Relaxed surfaces of BiScO3 (R3c)

Miller indices refer to the conventional cell with roughly a = 5.8 Å, c = 14.4 Å. A slab's termination, or an adsorbate's site, needn't be the most stable one. Unless it was free, the lattice is the bulk crystal's, which may come from another functional.

A (0001) slab (6 Bi, 18 O and 6 Sc atoms), relaxed in r2SCAN with the first 10 atoms held:
30
Lattice="5.7563 0 0 -2.8781 4.9851 0 0 0 28.6261" pbc="T T F"
Sc 0 3.323 12.257
O 0.45 1.534 13.157
O -1.775 3.828 13.157
O 1.324 4.608 13.157
Bi 2.878 1.662 13.966
Sc 0 0 14.66
O 1.775 0.505 15.561
O 4.432 1.285 15.561
O 2.428 3.196 15.561
Bi 0 3.323 16.369
Sc 0 0 7.851
O 4.01 0.36 8.48
O 1.185 1.332 8.48
O 3.439 3.293 8.48
Bi 0 3.323 9.206
Sc 2.878 1.662 9.693
O -1.099 2.111 10.807
O 1.599 2.978 10.807
O -0.5 4.881 10.807
Bi 0 0 11.464
Sc 2.878 1.662 16.99
O 0.975 2.008 17.98
O -1.626 3.137 17.98
O 0.651 4.825 17.98
Bi 0 0 18.876
Sc 0 3.323 19.43
O -0.968 1.695 20.325
O 1.894 3.299 20.325
O -0.926 4.976 20.325
Bi 2.878 1.662 21.211
